Relaxed structures from a DFT study of atomic F adsorbed on bare Re(0001)

They can include metastable forms and reference structures, such as a clean host or a free molecule. Learned potentials proposed many of the starting structures, and made any amorphous part.

A slab (FRe64), relaxed in r2SCAN+rVV10 with the first 32 atoms held:
65
Lattice="11.0061 0 0 -5.503 9.5315 0 0 0 24" pbc="T T F"
Re 0 1.589 5
Re 2.752 1.589 5
Re 5.503 1.589 5
Re 8.255 1.589 5
Re -1.376 3.971 5
Re 1.376 3.971 5
Re 4.127 3.971 5
Re 6.879 3.971 5
Re -2.752 6.354 5
Re 0 6.354 5
Re 2.752 6.354 5
Re 5.503 6.354 5
Re -4.127 8.737 5
Re -1.376 8.737 5
Re 1.376 8.737 5
Re 4.127 8.737 5
Re 1.376 0.794 7.226
Re 4.127 0.794 7.226
Re 6.879 0.794 7.226
Re 9.63 0.794 7.226
Re 0 3.177 7.226
Re 2.752 3.177 7.226
Re 5.503 3.177 7.226
Re 8.255 3.177 7.226
Re -1.376 5.56 7.226
Re 1.376 5.56 7.226
Re 4.127 5.56 7.226
Re 6.879 5.56 7.226
Re -2.752 7.943 7.226
Re 0 7.943 7.226
Re 2.752 7.943 7.226
Re 5.503 7.943 7.226
Re 0 1.589 9.521
Re 5.497 1.588 9.522
Re 8.252 1.592 9.514
Re -1.379 3.973 9.52
Re 1.375 3.971 9.521
Re 4.122 3.972 9.519
Re 6.875 3.973 9.52
Re -2.755 6.357 9.52
Re -0.004 6.354 9.514
Re 2.748 6.36 9.512
Re 5.501 6.355 9.514
Re -4.13 8.741 9.519
Re -1.379 8.742 9.522
Re 1.377 8.736 9.512
Re 4.121 8.737 9.512
Re 2.749 1.59 9.564
Re 1.317 0.759 11.633
Re 4.189 0.758 11.635
Re 6.875 0.791 11.595
Re 9.634 0.792 11.596
Re -0.031 3.195 11.608
Re 2.752 3.245 11.633
Re 5.533 3.195 11.607
Re 8.254 3.165 11.612
Re -1.365 5.566 11.612
Re 1.379 5.558 11.596
Re 4.127 5.558 11.595
Re 6.867 5.567 11.616
Re -2.752 7.907 11.607
Re 0 7.947 11.595
Re 2.754 7.941 11.612
Re 5.505 7.944 11.595
F 2.737 1.596 13.101

A slab (FRe64), relaxed in rev-vdW-DF2 with the first 32 atoms held:
65
Lattice="11.06 0 0 -5.53 9.5782 0 0 0 24.1176" pbc="T T F"
Re 0 1.597 5.024
Re 2.765 1.597 5.024
Re 5.53 1.597 5.024
Re 8.295 1.597 5.024
Re -1.383 3.99 5.024
Re 1.383 3.99 5.024
Re 4.147 3.99 5.024
Re 6.913 3.99 5.024
Re -2.766 6.385 5.024
Re 0 6.385 5.024
Re 2.766 6.385 5.024
Re 5.53 6.385 5.024
Re -4.147 8.78 5.024
Re -1.383 8.78 5.024
Re 1.383 8.78 5.024
Re 4.147 8.78 5.024
Re 1.383 0.798 7.261
Re 4.147 0.798 7.261
Re 6.913 0.798 7.261
Re 9.677 0.798 7.261
Re 0 3.193 7.261
Re 2.765 3.193 7.261
Re 5.53 3.193 7.261
Re 8.295 3.193 7.261
Re -1.383 5.587 7.261
Re 1.383 5.587 7.261
Re 4.147 5.587 7.261
Re 6.913 5.587 7.261
Re -2.766 7.982 7.261
Re 0 7.982 7.261
Re 2.765 7.982 7.261
Re 5.53 7.982 7.261
Re 0.002 1.595 9.565
Re 2.761 1.596 9.562
Re 5.528 1.597 9.563
Re 8.293 1.598 9.564
Re -1.385 3.99 9.557
Re 1.382 3.995 9.555
Re 4.147 3.991 9.557
Re 6.911 3.992 9.563
Re -2.766 6.389 9.565
Re 0.003 6.384 9.555
Re 2.76 6.384 9.555
Re 5.529 6.389 9.562
Re -4.148 8.78 9.607
Re -1.386 8.778 9.565
Re 1.383 8.782 9.557
Re 4.149 8.779 9.565
Re 4.179 0.815 11.662
Re 6.913 0.784 11.667
Re 9.649 0.815 11.663
Re 1.386 0.862 11.687
Re 0.005 3.189 11.652
Re 2.767 3.19 11.651
Re 5.521 3.198 11.671
Re 8.307 3.198 11.667
Re -1.38 5.591 11.65
Re 1.386 5.585 11.666
Re 4.151 5.588 11.651
Re 6.914 5.552 11.662
Re -2.703 7.946 11.688
Re 5.476 7.946 11.688
Re -0.001 7.978 11.65
Re 2.772 7.979 11.652
F -4.16 8.787 13.185

A slab (FRe64), relaxed in vdW-DF2 with the first 32 atoms held:
65
Lattice="11.3362 0 0 -5.6681 9.8175 0 0 0 24.72" pbc="T T F"
Re 0 1.637 5.15
Re 2.835 1.637 5.15
Re 5.668 1.637 5.15
Re 8.503 1.637 5.15
Re -1.417 4.09 5.15
Re 1.417 4.09 5.15
Re 4.251 4.09 5.15
Re 7.085 4.09 5.15
Re -2.835 6.545 5.15
Re 0 6.545 5.15
Re 2.835 6.545 5.15
Re 5.668 6.545 5.15
Re -4.251 8.999 5.15
Re -1.417 8.999 5.15
Re 1.417 8.999 5.15
Re 4.251 8.999 5.15
Re 1.417 0.818 7.443
Re 4.251 0.818 7.443
Re 7.085 0.818 7.443
Re 9.919 0.818 7.443
Re 0 3.272 7.443
Re 2.835 3.272 7.443
Re 5.668 3.272 7.443
Re 8.503 3.272 7.443
Re -1.417 5.727 7.443
Re 1.417 5.727 7.443
Re 4.251 5.727 7.443
Re 7.085 5.727 7.443
Re -2.835 8.181 7.443
Re 0 8.181 7.443
Re 2.835 8.181 7.443
Re 5.668 8.181 7.443
Re 0.003 1.635 9.81
Re 2.828 1.635 9.808
Re 5.665 1.637 9.807
Re 8.5 1.638 9.808
Re -1.42 4.09 9.8
Re 1.416 4.097 9.797
Re 4.251 4.091 9.8
Re 7.083 4.092 9.807
Re 0.004 6.543 9.797
Re 2.828 6.543 9.797
Re -2.835 6.551 9.811
Re 5.666 6.551 9.808
Re -1.423 8.996 9.811
Re 1.417 9.002 9.8
Re 4.254 8.998 9.81
Re -4.252 9 9.859
Re 0.005 3.271 11.941
Re 2.835 3.273 11.94
Re -1.413 5.73 11.94
Re 4.252 5.727 11.94
Re 0 8.177 11.94
Re 2.839 8.178 11.941
Re 4.288 0.84 11.953
Re 7.085 0.803 11.959
Re 9.883 0.839 11.954
Re 1.42 0.901 11.983
Re 5.655 3.28 11.963
Re 8.515 3.279 11.959
Re 1.421 5.725 11.959
Re 7.086 5.684 11.953
Re -2.756 8.136 11.985
Re 5.597 8.137 11.984
F -4.265 9.006 13.513

A slab (FRe64), relaxed in RPBE with the first 32 atoms held:
65
Lattice="11.1348 0 0 -5.5674 9.643 0 0 0 24.2808" pbc="T T F"
Re 0 1.608 5.059
Re 2.784 1.608 5.059
Re 5.567 1.608 5.059
Re 8.352 1.608 5.059
Re -1.392 4.018 5.059
Re 1.392 4.018 5.059
Re 4.175 4.018 5.059
Re 6.96 4.018 5.059
Re -2.784 6.428 5.059
Re 0 6.428 5.059
Re 2.784 6.428 5.059
Re 5.567 6.428 5.059
Re -4.175 8.839 5.059
Re -1.392 8.839 5.059
Re 1.392 8.839 5.059
Re 4.175 8.839 5.059
Re 1.392 0.803 7.311
Re 4.175 0.803 7.311
Re 6.96 0.803 7.311
Re 9.743 0.803 7.311
Re 0 3.214 7.311
Re 2.784 3.214 7.311
Re 5.567 3.214 7.311
Re 8.352 3.214 7.311
Re -1.392 5.625 7.311
Re 1.392 5.625 7.311
Re 4.175 5.625 7.311
Re 6.96 5.625 7.311
Re -2.784 8.036 7.311
Re 0 8.036 7.311
Re 2.784 8.036 7.311
Re 5.567 8.036 7.311
Re 0.003 1.606 9.631
Re 2.779 1.606 9.629
Re 5.566 1.608 9.629
Re 8.35 1.608 9.63
Re -1.394 4.017 9.623
Re 1.391 4.022 9.622
Re 4.176 4.018 9.624
Re 6.958 4.019 9.629
Re -2.784 6.433 9.632
Re 0.003 6.427 9.622
Re 2.779 6.427 9.622
Re 5.566 6.433 9.629
Re -1.396 8.837 9.632
Re 1.392 8.841 9.623
Re 4.178 8.838 9.631
Re -4.177 8.84 9.672
Re 4.207 0.82 11.738
Re 6.96 0.789 11.743
Re 9.715 0.82 11.739
Re 0.005 3.211 11.728
Re 2.786 3.212 11.727
Re 5.558 3.219 11.747
Re 8.363 3.22 11.743
Re -1.389 5.629 11.727
Re 1.396 5.622 11.742
Re 4.18 5.626 11.727
Re 6.962 5.59 11.738
Re -0.001 8.031 11.727
Re 2.79 8.033 11.728
Re 1.395 0.864 11.765
Re -2.726 8.002 11.764
Re 5.516 8.002 11.766
F -4.196 8.851 13.323
